Relaxed surfaces of Sn5BF13 (P21/c)

Miller indices refer to the conventional cell with roughly a = 14.0 Å, b = 7.8 Å, c = 14.5 Å, beta = 119.1°. A slab's termination, or an adsorbate's site, needn't be the most stable one. Unless it was free, the lattice is the bulk crystal's, which may come from another functional.

A (100) slab (8 B, 104 F and 40 Sn atoms), relaxed in r2SCAN+rVV10 with the first 88 atoms held:
152
Lattice="7.7416 0 0 0 14.0734 0 0 0 39.0481" pbc="T T F"
F 4.608 2.043 12.647
F 7.004 9.08 12.647
Sn 7 4.505 12.975
Sn 4.612 11.541 12.975
F 4.896 6.314 13.379
F 6.716 13.351 13.379
F 1.025 0.723 13.759
F 2.845 7.759 13.759
Sn 3.129 2.532 14.163
Sn 0.742 9.569 14.163
F 0.737 4.994 14.491
F 3.133 12.03 14.491
F 3.768 0.77 14.998
F 0.103 7.807 14.998
Sn 7.05 0.699 15.084
Sn 4.563 7.736 15.084
F 4.854 3.419 15.238
F 6.759 10.456 15.238
F 6.27 5.823 15.94
F 3.691 5.973 15.919
F 5.342 12.86 15.94
F 0.18 13.01 15.919
F 1.113 1.453 16.355
Sn 0.605 6.044 16.358
F 2.758 8.49 16.355
Sn 3.266 13.081 16.358
F 2.671 3.588 16.781
F 1.2 10.625 16.781
Sn 4.755 4.488 17.06
Sn 6.857 11.524 17.06
F 7.703 3.904 17.192
F 3.91 10.941 17.192
F 6.532 1.101 18.046
F 4.302 1.584 18.001
F 5.08 8.137 18.046
F 7.311 8.62 18.001
Sn 1.31 2.588 18.069
Sn 2.56 9.625 18.069
B 5.312 0.923 18.716
B 6.301 7.96 18.716
F 6.6 6.604 18.786
F 5.012 13.641 18.786
F 2.34 5.201 19.05
F 1.53 12.238 19.05
F 5.401 1.467 19.998
F 6.211 8.504 19.998
F 1.141 0.064 20.262
B 2.43 5.746 20.332
F 2.729 7.101 20.262
B 1.441 12.782 20.332
Sn 6.431 4.08 20.979
F 3.44 5.085 21.047
F 1.21 5.568 21.002
Sn 5.181 11.117 20.979
F 0.431 12.122 21.047
F 2.661 12.605 21.002
F 0.039 2.764 21.856
F 3.832 9.801 21.856
Sn 2.986 2.181 21.988
Sn 0.885 9.218 21.988
F 5.071 3.08 22.267
F 6.542 10.117 22.267
Sn 7.136 0.624 22.69
F 6.629 5.216 22.693
Sn 4.476 7.661 22.69
F 4.983 12.252 22.693
F 4.051 0.696 23.129
F 1.471 0.846 23.108
F 7.562 7.732 23.129
F 2.399 7.882 23.108
F 2.888 3.25 23.81
F 0.983 10.286 23.81
Sn 0.692 5.97 23.964
Sn 3.179 13.006 23.964
F 3.974 5.899 24.05
F 7.638 12.935 24.05
F 7.004 1.675 24.557
F 4.608 8.712 24.557
Sn 4.612 4.137 24.885
Sn 7 11.173 24.885
F 6.716 5.946 25.289
F 4.896 12.983 25.289
F 2.845 0.355 25.669
F 1.025 7.391 25.669
Sn 0.742 2.164 26.073
Sn 3.129 9.2 26.073
F 3.133 4.626 26.401
F 0.737 11.662 26.401
F 1.701 5.258 7.571
F 2.17 12.295 7.571
F 2.701 0.223 8.591
F 1.17 7.26 8.591
B 1.608 5.946 8.742
B 2.262 12.982 8.742
Sn 5.057 4.447 9.151
Sn 6.555 11.483 9.151
F 2.916 5.996 9.366
F 0.955 13.032 9.366
F 0.738 5.289 9.649
F 3.133 12.326 9.649
Sn 0.874 2.491 10.079
F 3.726 3.153 10.053
Sn 2.997 9.528 10.079
F 0.145 10.19 10.053
F 6.461 3.242 10.219
F 5.152 10.279 10.219
Sn 4.429 0.956 10.82
Sn 7.183 7.993 10.82
F 5.098 5.467 10.927
F 6.515 12.503 10.927
F 7.55 0.989 11.248
F 4.063 8.026 11.248
F 2.38 1.198 11.297
F 1.49 8.235 11.297
F 0.917 3.572 11.89
F 2.954 10.608 11.89
Sn 3.164 6.299 12.098
Sn 0.707 13.335 12.098
F 7.637 6.321 12.235
F 3.975 13.358 12.235
F 0.104 0.348 26.813
F 3.767 7.384 26.813
Sn 4.578 0.37 26.95
Sn 7.035 7.407 26.95
F 6.825 3.097 27.158
F 4.788 10.134 27.158
F 5.361 5.47 27.751
F 0.192 5.68 27.8
F 6.251 12.507 27.751
F 3.679 12.716 27.8
F 2.644 1.202 28.121
F 1.227 8.239 28.121
Sn 3.312 5.712 28.228
Sn 0.559 12.749 28.228
F 1.281 3.426 28.829
F 2.59 10.463 28.829
F 4.016 3.516 28.995
Sn 6.868 4.177 28.969
F 7.597 10.552 28.995
Sn 4.745 11.214 28.969
F 7.004 1.38 29.399
F 4.609 8.416 29.399
F 4.825 0.673 29.683
F 6.787 7.71 29.683
Sn 2.684 2.222 29.897
Sn 1.187 9.259 29.897
B 6.133 0.723 30.306
B 5.479 7.76 30.306
F 5.041 6.445 30.457
F 6.572 13.482 30.457
F 6.041 1.41 31.477
F 5.572 8.447 31.477
